Relaxed structures from a DFT study of SnCl2 adsorbed on α-cristobalite SiO2(101) with 4.9 single silanols per nm²

They can include metastable forms and reference structures, such as a clean host or a free molecule. Learned potentials proposed many of the starting structures, and made any amorphous part.

A slab (Cl2H16O64Si32Sn), relaxed in r2SCAN+rVV10 with the first 40 atoms held:
115
Lattice="12.8567 0 0 -2.0524 12.6918 0 0 0 29" pbc="T T F"
H 7.08 2.814 5
H 3.353 5.987 5
H -0.375 9.16 5
H 8.755 12.333 5
H 1.73 0.184 5.474
H 10.859 3.357 5.474
H 7.132 6.53 5.474
H 3.405 9.703 5.474
O 5.86 1.102 6.332
O 2.133 4.275 6.332
O 11.262 7.448 6.332
O 7.535 10.621 6.332
Si 6.589 2.542 6.355
Si 2.862 5.715 6.355
Si -0.866 8.888 6.355
Si 8.264 12.061 6.355
Si 2.254 0.294 6.843
O 9.267 0.518 6.773
Si 11.383 3.467 6.843
O 5.539 3.691 6.773
Si 7.656 6.64 6.843
O 1.812 6.864 6.773
Si 3.929 9.813 6.843
O 10.941 10.037 6.773
O 0 2.816 6.898
O 9.129 5.989 6.898
O 5.402 9.162 6.898
O 1.675 12.335 6.898
Si 5.232 0.017 7.345
O 2.383 1.84 7.29
Si 1.505 3.19 7.345
O 11.512 5.013 7.29
Si 10.634 6.363 7.345
O 7.785 8.186 7.29
Si 6.907 9.536 7.345
O 4.058 11.358 7.29
O 7.806 2.577 7.414
O 4.078 5.75 7.414
O 0.351 8.923 7.414
O 9.48 12.096 7.414
Si 5.373 4.89 7.85
Si 9.104 1.72 7.854
O 10.409 2.673 7.864
O 6.679 5.842 7.865
Si 1.653 8.065 7.853
O 2.953 9.022 7.864
Si 10.78 11.24 7.857
O -0.773 12.193 7.862
O 5.258 0.658 8.823
O 1.561 3.839 8.815
O 10.636 6.974 8.843
O 6.925 10.173 8.824
O 5.127 4.301 9.331
O 8.907 1.166 9.359
O 1.476 7.494 9.357
O 10.598 10.698 9.37
O 0.097 2.135 10.174
Si 0.882 3.55 10.237
O 5.505 8.483 10.249
O 1.778 11.656 10.23
Si 4.596 0.392 10.264
O 9.155 5.336 10.27
Si 9.977 6.728 10.299
Si 6.27 9.911 10.271
O 3.558 1.58 10.609
O -0.159 4.743 10.561
O 5.241 11.11 10.613
O 9.018 7.968 10.673
Si 9.381 1.362 10.897
Si 5.645 4.475 10.854
Si 1.966 7.695 10.889
Si 11.074 10.897 10.908
O 7.107 3.819 11.003
O 10.865 0.764 11.108
O 3.434 7.088 11.143
O -0.308 10.29 11.141
O 5.793 6.036 11.239
Si 12.405 1.148 11.345
O 9.491 2.917 11.322
O 2.051 9.251 11.295
O -1.671 12.461 11.317
O 5.757 0.42 11.389
O 2.018 3.575 11.383
Si 8.611 4.277 11.382
O 11.168 6.682 11.405
Si 4.994 7.43 11.381
O 7.435 9.946 11.386
Si 1.242 10.644 11.385
Si -0.336 5.877 11.693
O 8.351 0.539 11.835
Si 3.336 2.708 11.751
O 4.606 3.703 11.829
O 0.912 6.88 11.823
Si 8.76 9.111 11.797
Si 5.021 12.244 11.751
O 10.03 10.113 11.856
O -0.249 1.948 12.764
O 8.706 5.015 12.808
O 1.475 11.351 12.835
O 5.237 8.084 12.85
H -0.561 4.056 13.014
O -0.445 5.02 13.124
H 0.632 1.865 13.157
O 2.972 1.999 13.17
H 6.14 8.027 13.195
O 8.376 8.476 13.234
H 2.377 11.299 13.181
O 4.657 11.545 13.176
H 3.322 1.115 13.33
H 5.111 10.728 13.407
H 9.123 4.617 13.587
H 9.046 7.964 13.71
Cl 11.119 7.599 14.675
Cl 10.325 4.063 15.364
Sn -0.61 5.566 15.364

A slab (Cl2H16O64Si32Sn), relaxed in r2SCAN+rVV10 with the first 40 atoms held:
115
Lattice="12.8567 0 0 -2.0524 12.6918 0 0 0 29" pbc="T T F"
H 7.08 2.814 5
H 3.353 5.987 5
H -0.375 9.16 5
H 8.755 12.333 5
H 1.73 0.184 5.474
H 10.859 3.357 5.474
H 7.132 6.53 5.474
H 3.405 9.703 5.474
O 5.86 1.102 6.332
O 2.133 4.275 6.332
O 11.262 7.448 6.332
O 7.535 10.621 6.332
Si 6.589 2.542 6.355
Si 2.862 5.715 6.355
Si -0.866 8.888 6.355
Si 8.264 12.061 6.355
Si 2.254 0.294 6.843
O 9.267 0.518 6.773
Si 11.383 3.467 6.843
O 5.539 3.691 6.773
Si 7.656 6.64 6.843
O 1.812 6.864 6.773
Si 3.929 9.813 6.843
O 10.941 10.037 6.773
O 0 2.816 6.898
O 9.129 5.989 6.898
O 5.402 9.162 6.898
O 1.675 12.335 6.898
Si 5.232 0.017 7.345
O 2.383 1.84 7.29
Si 1.505 3.19 7.345
O 11.512 5.013 7.29
Si 10.634 6.363 7.345
O 7.785 8.186 7.29
Si 6.907 9.536 7.345
O 4.058 11.358 7.29
O 7.806 2.577 7.414
O 4.078 5.75 7.414
O 0.351 8.923 7.414
O 9.48 12.096 7.414
Si 5.376 4.888 7.848
Si 1.655 8.068 7.849
Si 10.774 11.236 7.85
Si 9.108 1.72 7.85
O 10.407 2.678 7.862
O 6.676 5.85 7.866
O 2.955 9.024 7.863
O -0.776 12.186 7.865
O 5.274 0.649 8.829
O 1.502 3.825 8.832
O 10.672 7.002 8.826
O 6.899 10.183 8.822
O 8.934 1.145 9.346
O 5.177 4.282 9.332
O 10.528 10.641 9.331
O 1.511 7.5 9.354
O 9.181 5.352 10.215
O 1.701 11.742 10.237
Si 4.601 0.43 10.276
O 0.107 2.179 10.321
Si 0.875 3.604 10.304
Si 9.991 6.751 10.261
O 5.51 8.557 10.339
Si 6.272 9.993 10.29
O 3.605 1.66 10.59
O 8.977 7.969 10.584
O 5.254 11.183 10.646
O -0.125 4.823 10.66
Si 11.065 10.833 10.847
Si 9.429 1.369 10.874
Si 5.683 4.482 10.855
Si 1.96 7.758 10.889
O -0.323 10.183 10.98
O 10.887 0.727 11.114
O 7.158 3.879 11.076
O 9.571 2.942 11.227
O 5.803 6.064 11.179
O 3.428 7.142 11.19
O 2.087 9.327 11.242
O -1.651 12.395 11.214
Si 8.694 4.287 11.341
Si 1.181 10.662 11.322
O 5.738 0.409 11.424
Si 12.434 1.084 11.403
O 2.066 3.644 11.398
O 11.122 6.739 11.414
Si 4.989 7.43 11.361
O 7.473 10.012 11.368
Si 8.753 9.098 11.721
O 8.351 0.647 11.826
Si 3.367 2.757 11.76
O 4.656 3.735 11.847
Si -0.355 5.973 11.784
O 0.877 7.015 11.817
O 10.056 10.042 11.846
Si 5.053 12.313 11.809
O 8.866 4.975 12.812
O 1.308 11.388 12.772
O -0.242 1.652 12.907
O 5.354 7.971 12.907
H 6.311 8.169 13.02
O 8.297 8.352 13.11
H 0.661 1.765 13.228
O 3.018 2.014 13.162
H 3.396 1.139 13.305
H 9.705 4.814 13.259
O -0.607 5.354 13.261
H 8.715 7.505 13.306
O 4.992 11.673 13.283
H 1.512 10.815 13.523
H 4.282 11.076 13.552
H 0.168 5.162 13.797
Cl 3.013 5.871 14.252
Cl 2.956 9.472 14.708
Sn 4.5 7.586 15.045

A slab (Cl2H16O64Si32Sn), relaxed in r2SCAN+rVV10 with the first 40 atoms held:
115
Lattice="12.8567 0 0 -2.0524 12.6918 0 0 0 29" pbc="T T F"
H 7.08 2.814 5
H 3.353 5.987 5
H -0.375 9.16 5
H 8.755 12.333 5
H 1.73 0.184 5.474
H 10.859 3.357 5.474
H 7.132 6.53 5.474
H 3.405 9.703 5.474
O 5.86 1.102 6.332
O 2.133 4.275 6.332
O 11.262 7.448 6.332
O 7.535 10.621 6.332
Si 6.589 2.542 6.355
Si 2.862 5.715 6.355
Si -0.866 8.888 6.355
Si 8.264 12.061 6.355
Si 2.254 0.294 6.843
O 9.267 0.518 6.773
Si 11.383 3.467 6.843
O 5.539 3.691 6.773
Si 7.656 6.64 6.843
O 1.812 6.864 6.773
Si 3.929 9.813 6.843
O 10.941 10.037 6.773
O 0 2.816 6.898
O 9.129 5.989 6.898
O 5.402 9.162 6.898
O 1.675 12.335 6.898
Si 5.232 0.017 7.345
O 2.383 1.84 7.29
Si 1.505 3.19 7.345
O 11.512 5.013 7.29
Si 10.634 6.363 7.345
O 7.785 8.186 7.29
Si 6.907 9.536 7.345
O 4.058 11.358 7.29
O 7.806 2.577 7.414
O 4.078 5.75 7.414
O 0.351 8.923 7.414
O 9.48 12.096 7.414
Si 9.102 1.722 7.845
O 10.409 2.671 7.864
Si 5.379 4.892 7.85
O 6.679 5.851 7.861
Si 1.648 8.062 7.852
O 2.952 9.017 7.864
Si 10.778 11.238 7.855
O -0.774 12.189 7.867
O 5.241 0.646 8.832
O 1.551 3.823 8.826
O 10.701 7.014 8.816
O 6.919 10.171 8.83
O 8.865 1.162 9.336
O 5.21 4.308 9.343
O 1.434 7.472 9.34
O 10.584 10.68 9.373
O 0.087 2.182 10.246
O 9.222 5.366 10.212
Si 4.596 0.413 10.293
Si 0.906 3.579 10.281
Si 10.038 6.76 10.253
O 5.463 8.554 10.297
Si 6.267 9.954 10.288
O 1.752 11.689 10.278
O 3.588 1.623 10.645
O -0.113 4.793 10.603
O 9.043 7.999 10.565
O 5.306 11.189 10.654
Si 9.405 1.379 10.845
Si 5.7 4.542 10.87
Si 1.942 7.674 10.866
Si -1.764 10.909 10.89
O 10.862 0.705 10.977
O 7.176 3.932 11.112
O 3.411 7.043 11.056
O -0.313 10.272 11.15
O 9.573 2.945 11.217
O 5.829 6.117 11.21
O 2.064 9.241 11.223
Si 12.369 1.146 11.347
Si 8.721 4.311 11.346
O -1.686 12.46 11.307
O 5.762 0.411 11.408
O 2.055 3.58 11.412
O 11.179 6.769 11.397
Si 4.936 7.454 11.374
O 7.465 9.936 11.385
Si 1.25 10.622 11.394
Si 8.777 9.081 11.722
O 8.371 0.652 11.843
Si 3.404 2.757 11.8
O 4.65 3.788 11.828
Si -0.355 5.9 11.757
O 0.903 6.911 11.847
Si 5.067 12.323 11.794
O 10.053 10.11 11.902
O 12.495 1.896 12.78
O 8.956 5.014 12.803
O 5.036 8.044 12.879
O 1.429 11.23 12.883
H 9.85 4.929 13.163
O -0.712 5.17 13.167
H 8.753 7.385 13.192
O 8.558 8.332 13.156
O 3.305 2.118 13.275
H -0.337 4.293 13.314
H 5.906 8.152 13.272
H 2.318 11.292 13.252
O 4.793 11.67 13.25
H 2.803 1.309 13.416
H -0.212 1.325 13.552
H 5.554 11.391 13.769
Cl 8.208 11.533 14.337
Sn 10.304 10.352 14.549
Cl -1.244 12.415 14.7
